Relaxed surfaces of Ga3RhO6 (C2/m)

Miller indices refer to the conventional cell with roughly a = 12.3 Å, b = 3.1 Å, c = 11.7 Å, beta = 103.8°. A slab's termination, or an adsorbate's site, needn't be the most stable one. Unless it was free, the lattice is the bulk crystal's, which may come from another functional.

A (100) slab with H2O added as an adsorbate (24 Ga, 2 H, 49 O and 8 Rh atoms), relaxed in r2SCAN with the first 24 atoms held:
83
Lattice="6.152 0 0 0 11.6672 0 0 0 24.4904" pbc="T T F"
O 3.071 11.516 5.944
O 6.148 11.516 5.944
O 3.074 3.124 5.991
O 6.149 3.124 5.991
O 3.071 5.61 6.021
O 6.147 5.61 6.022
O 3.072 8.864 6.02
O 6.148 8.864 6.019
Rh 1.534 10.195 6.11
Rh 4.61 10.195 6.11
Ga 1.534 4.359 6.261
Ga 4.61 4.358 6.261
Ga 3.073 1.469 6.856
Ga 6.149 1.469 6.856
Ga 3.071 7.242 6.912
Ga 6.147 7.241 6.912
O 1.535 1.48 7.872
O 4.611 1.481 7.872
O 1.533 7.223 7.953
O 4.609 7.224 7.954
O 1.533 10.229 8.082
O 4.609 10.23 8.082
O 1.534 4.366 8.163
O 4.61 4.367 8.163
Ga 3.071 10.125 9.08
Ga 6.147 10.124 9.079
Ga 3.072 4.33 9.157
Ga 6.149 4.332 9.157
Rh 1.533 1.458 9.911
Rh 4.611 1.458 9.913
Ga 1.535 7.317 9.886
Ga 4.611 7.314 9.883
O 3.072 0.07 10.047
O 6.147 0.069 10.045
O 3.073 8.53 9.966
O 6.148 8.532 9.968
O 3.072 2.746 10.078
O 6.148 2.745 10.074
O 3.073 5.938 10.095
O 6.151 5.943 10.089
O 1.525 1.306 11.947
O 1.538 7.116 11.896
O 4.614 7.11 11.891
O 1.539 10.307 11.922
O 4.61 10.306 11.931
O 4.618 1.31 11.952
O 1.525 4.523 12.017
O 4.62 4.524 12.016
Ga 0 5.73 12.096
Ga 3.074 5.719 12.098
Rh 3.074 11.599 12.083
Rh 6.15 11.596 12.081
Ga 1.539 8.719 12.836
Ga 4.613 8.708 12.827
Ga 1.521 2.925 12.916
Ga 4.58 2.933 12.92
O 3.08 8.695 13.836
O 6.149 8.694 13.835
O 6.128 2.806 13.925
O 3.049 2.855 13.882
O 0.014 5.827 14.034
O 3.091 5.839 14.032
O 0.007 11.596 14.133
O 3.084 11.594 14.132
Ga 1.555 5.803 15.059
Ga 4.628 5.797 15.077
Ga 4.621 11.466 15.093
Ga 1.546 11.598 15.162
Ga 0.012 8.661 15.735
Ga 3.075 8.662 15.735
Rh 0.067 2.895 15.914
Rh 3.105 2.881 15.97
O 1.568 4.188 15.984
O 4.66 4.212 16.005
O 1.547 7.422 15.975
O 4.622 7.428 15.968
O 1.54 9.917 15.991
O 4.616 9.895 16.04
O 4.651 1.43 16.142
O 1.56 1.534 16.07
H 4.456 1.428 17.116
O 3.321 2.696 17.909
H 3.726 3.519 18.209

A (100) slab with H2O added as an adsorbate (24 Ga, 2 H, 49 O and 8 Rh atoms), relaxed in r2SCAN with the first 24 atoms held:
83
Lattice="6.152 0 0 0 11.6672 0 0 0 24.4904" pbc="T T F"
O 3.071 11.516 5.944
O 6.148 11.516 5.944
O 3.074 3.124 5.991
O 6.149 3.124 5.991
O 3.071 5.61 6.021
O 6.147 5.61 6.022
O 3.072 8.864 6.02
O 6.148 8.864 6.019
Rh 1.534 10.195 6.11
Rh 4.61 10.195 6.11
Ga 1.534 4.359 6.261
Ga 4.61 4.358 6.261
Ga 3.073 1.469 6.856
Ga 6.149 1.469 6.856
Ga 3.071 7.242 6.912
Ga 6.147 7.241 6.912
O 1.535 1.48 7.872
O 4.611 1.481 7.872
O 1.533 7.223 7.953
O 4.609 7.224 7.954
O 1.533 10.229 8.082
O 4.609 10.23 8.082
O 1.534 4.366 8.163
O 4.61 4.367 8.163
Ga 3.071 10.124 9.08
Ga 6.147 10.124 9.08
Ga 3.072 4.33 9.157
Ga 6.148 4.33 9.156
Rh 1.534 1.459 9.911
Rh 4.61 1.459 9.911
Ga 1.534 7.314 9.885
Ga 4.61 7.314 9.885
O 3.071 0.073 10.039
O 6.148 0.073 10.038
O 3.071 8.528 9.965
O 6.148 8.528 9.965
O 3.072 2.747 10.08
O 6.148 2.746 10.077
O 3.072 5.936 10.096
O 6.149 5.937 10.096
O 1.535 7.11 11.894
O 4.611 7.11 11.892
O 1.536 10.304 11.911
O 4.611 10.303 11.907
O 1.531 1.309 11.952
O 4.612 1.308 11.95
O 1.531 4.52 12.031
O 4.609 4.519 12.027
Ga 3.072 5.728 12.102
Ga 6.147 5.728 12.102
Rh 3.074 11.593 12.078
Rh 6.149 11.592 12.076
Ga 1.536 8.717 12.827
Ga 4.612 8.718 12.825
Ga 1.529 2.923 12.923
Ga 4.585 2.923 12.917
O 3.075 8.685 13.825
O 6.15 8.685 13.826
O 3.058 2.824 13.915
O 6.13 2.826 13.913
O -0.001 5.828 14.038
O 3.084 5.831 14.037
O 0.001 11.571 14.118
O 3.085 11.568 14.118
Ga 1.542 5.811 15.069
Ga 4.618 5.81 15.08
Ga 1.543 11.584 15.123
Ga 4.619 11.585 15.135
Ga 0.001 8.695 15.723
Ga 3.077 8.694 15.722
Rh 0.024 2.858 15.885
Rh 3.09 2.861 15.93
O 1.544 1.528 16.045
O 1.545 4.198 15.974
O 4.632 4.211 16.022
O 1.541 7.441 15.97
O 4.616 7.442 15.977
O 1.539 9.931 16.001
O 4.614 9.93 16.008
O 4.634 1.517 16.091
O 3.252 2.899 18.013
H 3.835 2.128 18.118
H 3.835 3.672 18.096

A (100) slab with NH3 added as an adsorbate (24 Ga, 3 H, 1 N, 48 O and 8 Rh atoms), relaxed in r2SCAN with the first 24 atoms held:
84
Lattice="6.152 0 0 0 11.6672 0 0 0 24.4904" pbc="T T F"
O 3.071 11.516 5.944
O 6.148 11.516 5.944
O 3.074 3.124 5.991
O 6.149 3.124 5.991
O 3.071 5.61 6.021
O 6.147 5.61 6.022
O 3.072 8.864 6.02
O 6.148 8.864 6.019
Rh 1.534 10.195 6.11
Rh 4.61 10.195 6.11
Ga 1.534 4.359 6.261
Ga 4.61 4.358 6.261
Ga 3.073 1.469 6.856
Ga 6.149 1.469 6.856
Ga 3.071 7.242 6.912
Ga 6.147 7.241 6.912
O 1.535 1.48 7.872
O 4.611 1.481 7.872
O 1.533 7.223 7.953
O 4.609 7.224 7.954
O 1.533 10.229 8.082
O 4.609 10.23 8.082
O 1.534 4.366 8.163
O 4.61 4.367 8.163
Ga 3.071 10.122 9.077
Ga 6.147 10.125 9.078
Ga 3.072 4.333 9.158
Ga 6.148 4.333 9.158
Rh 1.535 1.457 9.91
Rh 4.611 1.457 9.91
Ga 1.532 7.322 9.889
Ga 4.611 7.322 9.889
O 3.072 0.069 10.036
O 6.149 0.07 10.041
O 3.071 8.529 9.962
O 6.147 8.532 9.962
O 3.072 2.746 10.079
O 6.148 2.746 10.08
O 3.073 5.942 10.099
O 6.149 5.941 10.094
O 1.537 1.303 11.948
O 4.608 1.303 11.948
O 1.525 7.118 11.902
O 4.619 7.118 11.901
O 1.528 10.291 11.928
O 4.617 10.291 11.928
O 1.534 4.52 12.015
O 4.613 4.519 12.015
Ga 3.074 5.738 12.095
Ga 6.149 5.737 12.099
Rh 3.072 11.581 12.076
Rh 6.148 11.585 12.082
Ga 1.536 2.924 12.897
Ga 4.611 2.924 12.898
Ga 1.507 8.713 12.872
Ga 4.637 8.713 12.872
O 3.072 8.678 13.82
O 3.073 2.822 13.902
O 6.15 2.82 13.899
O 6.148 8.68 13.916
O 3.074 5.807 14.018
O 6.149 5.814 14.034
O 3.073 11.583 14.104
O 6.148 11.575 14.12
Ga 1.542 5.804 15.061
Ga 4.606 5.805 15.064
Ga 1.54 11.575 15.121
Ga 4.604 11.574 15.123
Ga 3.071 8.686 15.701
Rh 3.073 2.852 15.875
Rh 6.149 2.852 15.872
Ga 6.145 8.682 15.899
O 1.535 1.529 16.049
O 4.612 1.53 16.048
O 1.535 4.185 15.974
O 4.611 4.184 15.973
O 1.577 7.411 15.981
O 4.571 7.413 15.982
O 1.573 9.945 16.014
O 4.568 9.943 16.015
N 0.008 8.648 18.003
H 0.519 7.83 18.311
H 0.473 9.481 18.343
H 5.217 8.612 18.367

A (100) slab with NH3 added as an adsorbate (24 Ga, 3 H, 1 N, 48 O and 8 Rh atoms), relaxed in r2SCAN with the first 24 atoms held:
84
Lattice="6.152 0 0 0 11.6672 0 0 0 24.4904" pbc="T T F"
O 3.071 11.516 5.944
O 6.148 11.516 5.944
O 3.074 3.124 5.991
O 6.149 3.124 5.991
O 3.071 5.61 6.021
O 6.147 5.61 6.022
O 3.072 8.864 6.02
O 6.148 8.864 6.019
Rh 1.534 10.195 6.11
Rh 4.61 10.195 6.11
Ga 1.534 4.359 6.261
Ga 4.61 4.358 6.261
Ga 3.073 1.469 6.856
Ga 6.149 1.469 6.856
Ga 3.071 7.242 6.912
Ga 6.147 7.241 6.912
O 1.535 1.48 7.872
O 4.611 1.481 7.872
O 1.533 7.223 7.953
O 4.609 7.224 7.954
O 1.533 10.229 8.082
O 4.609 10.23 8.082
O 1.534 4.366 8.163
O 4.61 4.367 8.163
Ga 3.071 10.123 9.08
Ga 6.147 10.124 9.081
Ga 3.072 4.33 9.157
Ga 6.148 4.329 9.157
Rh 1.535 1.458 9.912
Rh 4.61 1.458 9.912
Ga 1.534 7.313 9.885
Ga 4.609 7.313 9.885
O 3.072 0.071 10.04
O 6.148 0.071 10.042
O 3.071 8.528 9.966
O 6.147 8.528 9.966
O 3.072 2.745 10.077
O 6.148 2.746 10.08
O 3.072 5.937 10.096
O 6.149 5.936 10.097
O 1.534 7.11 11.895
O 4.61 7.109 11.895
O 1.534 10.302 11.913
O 4.611 10.302 11.913
O 1.537 1.306 11.951
O 4.606 1.306 11.951
O 1.537 4.52 12.028
O 4.609 4.52 12.028
Ga 3.073 5.725 12.102
Ga 6.149 5.725 12.103
Rh 3.072 11.591 12.078
Rh 6.148 11.592 12.08
Ga 1.534 8.716 12.827
Ga 4.61 8.716 12.827
Ga 1.516 2.922 12.921
Ga 4.623 2.922 12.921
O 3.072 8.682 13.829
O 6.148 8.685 13.828
O 3.069 2.82 13.908
O 6.145 2.83 13.914
O 3.075 5.826 14.041
O 6.15 5.834 14.04
O 3.073 11.568 14.122
O 6.149 11.569 14.123
Ga 1.536 5.805 15.077
Ga 4.613 5.804 15.078
Ga 1.535 11.584 15.132
Ga 4.611 11.585 15.133
Ga 3.073 8.69 15.724
Ga 6.149 8.691 15.722
Rh 3.077 2.858 15.881
Rh 0.001 2.854 15.965
O 1.547 4.206 16.01
O 4.604 4.203 16.009
O 1.536 7.437 15.981
O 4.614 7.437 15.981
O 1.533 9.929 16.013
O 4.609 9.928 16.012
O 1.552 1.513 16.086
O 4.6 1.516 16.084
N 0.033 2.842 17.993
H 0.783 2.215 18.27
H 5.305 2.477 18.345
H 0.2 3.772 18.364

A (100) slab with NH3 added as an adsorbate (24 Ga, 3 H, 1 N, 48 O and 8 Rh atoms), relaxed in r2SCAN with the first 24 atoms held:
84
Lattice="6.152 0 0 0 11.6672 0 0 0 24.4904" pbc="T T F"
O 3.071 11.516 5.944
O 6.148 11.516 5.944
O 3.074 3.124 5.991
O 6.149 3.124 5.991
O 3.071 5.61 6.021
O 6.147 5.61 6.022
O 3.072 8.864 6.02
O 6.148 8.864 6.019
Rh 1.534 10.195 6.11
Rh 4.61 10.195 6.11
Ga 1.534 4.359 6.261
Ga 4.61 4.358 6.261
Ga 3.073 1.469 6.856
Ga 6.149 1.469 6.856
Ga 3.071 7.242 6.912
Ga 6.147 7.241 6.912
O 1.535 1.48 7.872
O 4.611 1.481 7.872
O 1.533 7.223 7.953
O 4.609 7.224 7.954
O 1.533 10.229 8.082
O 4.609 10.23 8.082
O 1.534 4.366 8.163
O 4.61 4.367 8.163
Ga 3.071 10.123 9.079
Ga 6.147 10.124 9.08
Ga 3.072 4.33 9.157
Ga 6.148 4.329 9.157
Rh 1.535 1.458 9.911
Rh 4.61 1.458 9.911
Ga 1.534 7.313 9.884
Ga 4.61 7.313 9.885
O 3.072 0.071 10.039
O 6.148 0.072 10.041
O 3.071 8.528 9.966
O 6.147 8.528 9.966
O 3.072 2.745 10.076
O 6.148 2.746 10.08
O 3.073 5.937 10.095
O 6.149 5.936 10.096
O 1.534 7.11 11.894
O 4.61 7.11 11.894
O 1.534 10.303 11.912
O 4.612 10.302 11.912
O 1.538 1.306 11.951
O 4.606 1.306 11.95
O 1.537 4.52 12.029
O 4.609 4.52 12.027
Ga 3.073 5.725 12.102
Ga 6.149 5.726 12.102
Rh 3.073 11.592 12.077
Rh 6.148 11.593 12.079
Ga 1.534 8.716 12.826
Ga 4.611 8.716 12.826
Ga 1.516 2.922 12.92
Ga 4.624 2.922 12.919
O 3.072 8.684 13.828
O 6.149 8.685 13.827
O 3.071 2.825 13.907
O 6.145 2.827 13.913
O 3.076 5.828 14.04
O 6.15 5.834 14.039
O 3.074 11.57 14.121
O 6.149 11.568 14.122
Ga 1.537 5.809 15.074
Ga 4.614 5.806 15.078
Ga 1.535 11.585 15.129
Ga 4.612 11.589 15.133
Ga 3.074 8.693 15.722
Ga 6.149 8.693 15.721
Rh 3.078 2.858 15.88
Rh 0.003 2.859 15.964
O 1.548 4.209 16.008
O 4.604 4.206 16.011
O 1.537 7.44 15.98
O 4.614 7.439 15.98
O 1.533 9.93 16.011
O 4.61 9.931 16.01
O 1.552 1.515 16.081
O 4.602 1.52 16.084
N 0.056 2.882 17.992
H 0.644 2.106 18.284
H 0.46 3.759 18.305
H 5.281 2.769 18.387

A (100) slab (24 Ga, 48 O and 8 Rh atoms), relaxed in r2SCAN with the first 24 atoms held:
80
Lattice="6.152 0 0 0 11.6672 0 0 0 24.4904" pbc="T T F"
O 3.071 11.516 5.944
O 6.148 11.516 5.944
O 3.074 3.124 5.991
O 6.149 3.124 5.991
O 3.071 5.61 6.021
O 6.147 5.61 6.022
O 3.072 8.864 6.02
O 6.148 8.864 6.019
Rh 1.534 10.195 6.11
Rh 4.61 10.195 6.11
Ga 1.534 4.359 6.261
Ga 4.61 4.358 6.261
Ga 3.073 1.469 6.856
Ga 6.149 1.469 6.856
Ga 3.071 7.242 6.912
Ga 6.147 7.241 6.912
O 1.535 1.48 7.872
O 4.611 1.481 7.872
O 1.533 7.223 7.953
O 4.609 7.224 7.954
O 1.533 10.229 8.082
O 4.609 10.23 8.082
O 1.534 4.366 8.163
O 4.61 4.367 8.163
Ga 3.071 10.124 9.08
Ga 6.147 10.124 9.08
Ga 3.072 4.332 9.157
Ga 6.148 4.332 9.157
Rh 1.534 1.459 9.91
Rh 4.61 1.459 9.91
Ga 1.534 7.315 9.885
Ga 4.609 7.315 9.885
O 3.072 0.073 10.039
O 6.148 0.073 10.04
O 3.071 8.529 9.964
O 6.147 8.529 9.965
O 3.072 2.746 10.078
O 6.148 2.747 10.079
O 3.073 5.937 10.097
O 6.149 5.938 10.097
O 1.534 7.111 11.894
O 4.609 7.111 11.894
O 1.534 10.303 11.912
O 4.61 10.303 11.912
O 1.534 1.309 11.951
O 4.61 1.309 11.951
O 1.536 4.52 12.025
O 4.612 4.52 12.025
Ga 3.073 5.733 12.104
Ga 6.149 5.734 12.104
Rh 3.072 11.591 12.079
Rh 6.148 11.591 12.079
Ga 1.534 8.717 12.832
Ga 4.61 8.717 12.832
Ga 1.535 2.925 12.91
Ga 4.612 2.925 12.91
O 3.072 8.684 13.827
O 6.148 8.684 13.827
O 3.073 2.822 13.907
O 6.15 2.822 13.908
O 3.074 5.826 14.037
O 6.149 5.828 14.037
O 3.072 11.572 14.119
O 6.147 11.57 14.119
Ga 1.536 5.81 15.079
Ga 4.612 5.81 15.079
Ga 1.533 11.581 15.135
Ga 4.609 11.581 15.135
Ga 3.072 8.692 15.729
Ga 6.148 8.692 15.728
Rh 3.073 2.856 15.879
Rh 6.149 2.855 15.879
O 1.534 1.535 16.047
O 4.612 1.535 16.047
O 1.533 4.186 15.972
O 4.612 4.186 15.972
O 1.537 7.441 15.969
O 4.612 7.441 15.969
O 1.533 9.927 16
O 4.608 9.926 16
